Relaxed structures: amorphous Zr56La44 oxide

A learned potential made each cell by melting and quenching, and DFT then relaxed it at 0 K.

A cell of the glass, with its volume free (La16O64Zr20), relaxed in r2SCAN+rVV10:
100
Lattice="11.2297 0 0 0 11.2297 0 0 0 11.2297" pbc="T T T"
La 8.622 4.596 0.01
O 1.042 2.536 0.274
O 6.691 9.835 0.309
O 0.179 10.945 0.304
Zr 2.272 0.913 0.358
Zr 10.36 1.59 0.396
Zr 0.758 6.731 0.376
O 6.49 2.277 0.547
O 7.724 7.097 0.558
La 9.223 9.222 0.648
O 2.789 7.057 0.687
La 4.348 9.496 1.28
O 9.374 2.96 1.545
Zr 4.015 5.551 1.52
O 8.745 0.194 1.61
O 3.412 3.634 1.627
O 0.494 5.329 1.81
O 11.163 8.095 1.777
O 5.953 5.01 2.081
O 2.527 0.858 2.346
Zr 6.905 6.851 2.358
O 11.15 1.323 2.5
La 5.206 2.298 2.458
O 4.958 7.495 2.465
La 1.309 3.318 2.66
La 0.59 10.236 2.798
O 5.176 11.141 2.849
O 7.809 8.532 3.117
O 2.785 9.225 3.134
Zr 9.317 1.707 3.344
O 2.882 5.809 3.341
O 7.327 1.977 3.562
O 8.127 5.998 3.682
La 0.309 6.643 3.808
La 7.062 10.651 3.965
Zr 3.57 7.584 4.091
O 10.294 8.644 4.417
O 9.433 0.017 4.526
O 9.725 3.219 4.624
O 5.144 3.263 4.808
La 3.4 11.11 4.761
La 7.442 4.088 4.894
O 1.088 4.423 4.925
Zr 8.542 7.628 5.054
O 1.105 10.511 5.113
O 4.882 6.351 5.155
O 1.891 7.427 5.345
O 10.036 6.147 5.566
O 6.868 8.826 5.62
O 4.08 8.857 5.685
O 5.531 0.177 5.764
O 3.002 2.108 5.916
La 3.336 4.748 5.881
Zr 10.565 10.086 5.986
Zr 10.729 4.304 6.184
O 7.265 6.355 6.396
Zr 5.328 2.054 6.505
O 7.284 2.057 6.658
Zr 5.551 7.563 6.695
O 9.177 8.672 6.761
Zr 2.36 8.652 6.977
O 8.79 4.244 7.12
O 2.841 10.68 7.23
O 9.761 0.082 7.336
O 0.236 2.742 7.532
O 5.33 4.04 7.467
O 3.499 6.908 7.496
La 7.59 10.375 7.534
Zr 2.132 1.686 7.718
O 0.458 9.162 7.678
O 0.23 5.366 7.81
Zr 7.092 5.023 8.067
O 4.222 1.538 8.203
O 5.88 9.013 8.249
La 9.042 2.096 8.262
La 10.092 7.243 8.455
O 5.695 6.533 8.64
O 2.48 3.35 8.843
O 2.586 8.651 9.086
La 4.331 10.607 9.155
O 6.527 0.503 9.253
O 8.113 6.263 9.335
O 1.626 0.579 9.399
Zr 0.661 4.193 9.388
O 7.313 3.629 9.517
O 8.413 8.973 9.539
Zr 3.648 6.778 9.643
Zr 1.036 9.855 9.753
La 4.931 3.051 9.928
O 1.843 5.813 9.944
Zr 6.796 7.859 9.945
O 10.189 3.108 10.09
O 9.042 0.713 10.292
O 11.093 8.339 10.372
O 10.601 5.659 10.482
O 4.86 8.15 10.595
O 4.511 5.253 10.748
O 4.193 1.004 11.076
Zr 7.225 0.535 11.154
O 2.548 10.09 11.178

A cell of the glass, with its volume free (La16O64Zr20), relaxed in r2SCAN+rVV10:
100
Lattice="11.2748 0 0 0 11.2748 0 0 0 11.2748" pbc="T T T"
O 9.882 8.413 0.247
La 3.568 10.103 0.218
Zr 4.015 2.342 0.326
Zr 7.888 9.294 0.721
Zr 0.609 4.201 0.769
O 0.34 11.201 0.759
O 6.041 2.148 0.867
O 10.674 2.502 0.855
O 10.043 5.152 0.942
O 1.59 8.935 0.958
O 6.258 10.45 1.029
O 3.892 4.29 1.092
O 3.853 7.735 1.081
La 8.416 3.077 1.194
O 1.725 5.825 1.402
O 7.722 7.399 1.425
O 3.45 0.811 1.54
Zr 11.012 9.42 1.581
O 9.083 10.391 1.896
La 5.615 6.589 2.014
Zr 2.152 7.567 2.357
O 1.461 3.478 2.54
La 1.274 1.157 2.7
O 0.155 7.708 2.924
Zr 3.292 4.367 3.002
La 9.417 6.354 3.022
La 5.967 0.976 3.115
O 8.358 1.519 3.064
O 8.069 4.282 3.312
O 5.368 4.686 3.335
O 0.011 10.411 3.411
O 3.416 6.382 3.513
O 3.973 2.46 3.573
O 5.552 8.36 3.738
Zr 9.332 11.058 3.915
O 2.474 8.853 4.022
O 10.503 4.469 4.066
O 9.108 8.654 4.137
O 10.456 1.485 4.44
O 7.332 10.703 4.508
Zr 9.033 2.96 4.714
O 7.604 6.536 4.688
Zr 7.22 8.7 4.823
O 6.859 2.554 4.866
Zr 6.486 4.714 4.935
O 1.88 1.142 4.99
O 2.607 4.198 5.134
Zr 3.964 7.971 5.076
La 0.381 8.776 5.244
Zr 3.456 2.231 5.52
Zr 0.586 4.538 5.482
O 5.193 6.288 5.75
O 4.875 0.901 5.913
O 10.079 10.479 5.905
O 11.211 6.293 6.155
O 8.178 4.278 6.251
O 2.601 6.969 6.286
O 10.737 3.283 6.434
O 5.015 3.677 6.387
O 4.733 9.085 6.54
La 0.25 0.993 6.632
O 8.591 1.541 6.783
Zr 6.525 1.855 6.799
Zr 3.718 5.349 6.767
La 8.866 6.49 6.811
O 7.644 8.524 6.816
O 1.511 10.025 7.088
O 2.599 1.958 7.508
O 1.786 4.695 7.591
La 8.69 10.412 7.808
O 6.48 0.111 7.94
La 3.811 10.952 7.91
O 10.695 8.077 7.967
Zr 0.603 6.284 8.304
La 5.848 8.052 8.403
La 9.13 3.245 8.489
O 4.508 5.988 8.501
O 7.297 6.045 8.532
O 6.679 2.83 8.588
O 10.085 5.483 8.754
O 0.128 2.298 8.929
Zr 0.831 9.442 8.861
Zr 2.055 3.157 9.094
O 10.655 10.879 9.055
O 1.72 7.583 9.338
Zr 6.03 4.668 9.457
O 4.697 9.532 9.565
O 2.133 10.663 9.7
O 3.976 3.757 9.752
O 7.687 9.32 9.969
O 4.371 1.033 10.107
O 1.178 4.904 10.094
La 6.592 0.572 10.265
O 8.946 1.44 10.31
O 7.843 4.283 10.49
Zr 10.961 1.111 10.574
La 8.82 6.438 10.564
La 3.252 6.134 10.683
O 5.724 6.02 10.919
O 1.819 2.49 11.052

A cell of the glass, with its volume free (La16O64Zr20), relaxed in r2SCAN+rVV10:
100
Lattice="11.243 0 0 0 11.243 0 0 0 11.243" pbc="T T T"
Zr 4.062 7.371 0.076
O 2.025 7.533 0.122
O 9.194 1.276 0.155
O 10.473 6.787 0.169
O 10.082 9.744 0.69
O 2.599 3.895 0.758
Zr 4.656 4.072 0.818
O 0.524 2.117 0.873
O 6.885 9.628 0.998
La 4.691 11.136 1.17
Zr 9.863 2.963 1.252
O 6.538 1.198 1.485
O 8.194 6.998 1.541
O 5.074 6.117 1.648
O 8.096 3.924 1.686
Zr 10.212 7.967 1.736
O 4.361 8.647 1.732
Zr 6.355 7.823 1.854
La 8.447 11.103 2.009
O 11.179 4.363 2.202
O 2.931 1.407 2.363
Zr 1.586 3.072 2.35
O 0.752 8.134 2.746
O 4.932 3.598 2.78
O 9.455 1.856 3.062
O 9.299 9.391 3.294
La 8.167 5.4 3.447
La 6.794 2.316 3.598
O 2.412 4.579 3.611
O 9.783 7.001 3.706
O 4.304 10.647 3.658
O 6.665 7.72 3.86
La 3.204 8.566 3.891
O 7.108 0.059 4.079
O 0.986 2.079 4.09
Zr 2.901 1.046 4.347
La 0.488 5.846 4.279
Zr 4.312 4.79 4.435
La 0.037 9.729 4.488
O 9.825 4.337 4.813
Zr 10.273 2.326 4.948
O 6.377 4.616 4.901
Zr 8.418 8.345 4.882
O 3.979 6.696 5.017
O 2.048 10.656 5.022
O 4.821 1.489 5.135
Zr 5.63 10.689 5.275
O 1.362 7.975 5.492
O 8.318 2.13 5.655
O 10.532 0.449 5.88
O 7.165 9.474 6.012
O 3.85 3.909 6.139
O 8.264 6.712 6.065
O 9.835 9.077 6.176
O 4.406 9.246 6.213
O 2.43 1.821 6.354
O 1.398 5.53 6.5
La 5.895 7.308 6.618
O 11.181 3 6.86
La 7.886 4.216 6.861
La 8.471 0.144 7.051
Zr 2.346 7.269 7.141
O 5.746 0.264 7.228
Zr 4.454 1.982 7.197
Zr 1.864 3.717 7.175
La 1.158 0.04 7.383
O 3.983 6.375 7.887
La 10.016 7.464 7.944
O 5.943 3.043 8.046
O 2.463 9.277 8.009
O 6.601 5.685 8.24
O 9.546 5.098 8.362
Zr 4.477 10.086 8.422
O 3.37 0.614 8.465
O 8.578 2.288 8.462
O 6.038 8.803 8.456
O 3.421 3.301 8.551
Zr 10.329 3.215 8.84
O 1.101 7.135 8.77
Zr 4.956 4.765 8.886
O 11.07 9.642 8.939
O 0.011 1.271 9.13
O 1.076 3.856 9.126
O 8.498 10.729 9.443
O 8.504 7.835 9.552
Zr 1.626 8.954 9.933
O 5.706 10.915 10.05
Zr 7.119 9.231 10.089
La 6.891 1.787 10.242
O 3.739 9.084 10.173
La 2.267 1.912 10.41
Zr 10.419 11.046 10.362
O 3.874 5.493 10.527
O 6.173 4.202 10.6
La 8.16 5.764 10.631
O 9.972 4.003 10.727
O 1.355 10.784 10.735
La 0.993 5.468 10.87
O 6.125 7.523 10.926
O 4.501 2.153 11.175

A cell of the glass, with its volume free (La16O64Zr20), relaxed in r2SCAN+rVV10:
100
Lattice="11.2595 0 0 0 11.2595 0 0 0 11.2595" pbc="T T T"
O 6.303 11.02 0.121
O 2.453 1.31 0.162
O 4.886 1.936 0.205
Zr 9.429 7.465 0.187
O 4.113 4.719 0.304
O 10.19 9.555 0.429
Zr 8.392 10.634 0.54
Zr 4.239 0.093 0.763
O 10.798 2.571 1.032
O 1.877 10.099 1.138
O 7.904 6.786 1.395
Zr 7.374 4.884 1.843
O 2.211 6.54 1.846
O 4.743 9.474 1.765
Zr 6.315 8.153 1.877
O 8.46 0.845 1.959
La 0.188 5.102 1.982
O 10.492 7.252 1.959
Zr 3.647 5.234 2.175
O 5.592 6.082 2.31
O 7.785 9.461 2.429
La 1.696 1.496 2.514
O 2.94 3.435 2.534
La 0.241 9.28 2.507
O 3.935 0.698 2.705
Zr 9.849 2.079 2.792
O 9.035 4.042 2.764
O 6.391 3.53 3.096
O 10.987 0.351 3.241
O 0.236 3.136 3.585
O 5.724 8.137 3.943
O 7.644 5.797 3.967
La 4.153 10.06 4.14
La 4.615 2.446 4.241
O 3.85 5.446 4.183
O 1.935 9.089 4.198
La 8.153 10.86 4.202
O 0.345 5.989 4.382
Zr 5.702 6.182 4.494
O 8.803 2.005 4.653
Zr 7.898 3.828 4.729
La 9.502 7.092 4.657
O 10.014 9.391 4.721
O 5.959 0.414 4.833
O 2.573 0.664 5.157
La 2.275 7.025 5.322
O 6.133 4.259 5.598
La 0.623 10.577 5.745
La 0.233 4.017 5.767
O 2.547 3.667 6.015
O 9.16 4.719 6.055
O 4.671 6.649 6.25
O 7.649 7.756 6.264
O 4.809 9.626 6.547
O 0.357 1.69 6.563
O 4.542 1.882 6.691
O 8.082 10.759 6.694
Zr 2.418 1.824 6.95
O 10.264 7.513 6.865
Zr 6.073 0.458 6.955
O 1.944 8.924 6.959
La 4.568 4.327 7.349
Zr 5.85 7.912 7.276
O 1.402 6.312 7.356
Zr 8.902 8.988 7.524
O 7.185 1.882 7.753
La 9.485 1.278 7.946
O 10.651 10.034 7.924
O 2.336 0.309 8.3
La 8.896 5.482 8.348
Zr 0.498 7.993 8.312
Zr 3.406 9.882 8.252
O 11.072 4.443 8.513
O 6.446 6.043 8.463
O 7.167 8.93 8.569
O 2.632 3.189 8.669
O 5.359 11.007 8.692
O 4.585 8.268 8.85
Zr 1.665 5.187 9.082
O 3.632 5.758 9.226
O 9.648 7.706 9.304
O 8.86 3.309 9.425
O 5.146 3.585 9.439
O 11.163 1.733 9.502
O 1.741 9.208 9.471
O 1.008 6.863 9.996
O 8.688 0.365 10.089
Zr 5.935 9.395 10.109
La 6.832 2.112 10.165
Zr 5.454 5.628 10.224
Zr 10.645 3.411 10.403
La 0.789 11.107 10.379
O 3.896 10.069 10.461
Zr 3.372 3.029 10.623
O 1.418 4.132 10.899
O 6.909 4.497 11.218
O 9.924 5.423 11.187
O 5.329 7.507 11.225
La 2.847 8.051 11.232
O 7.628 8.771 11.185
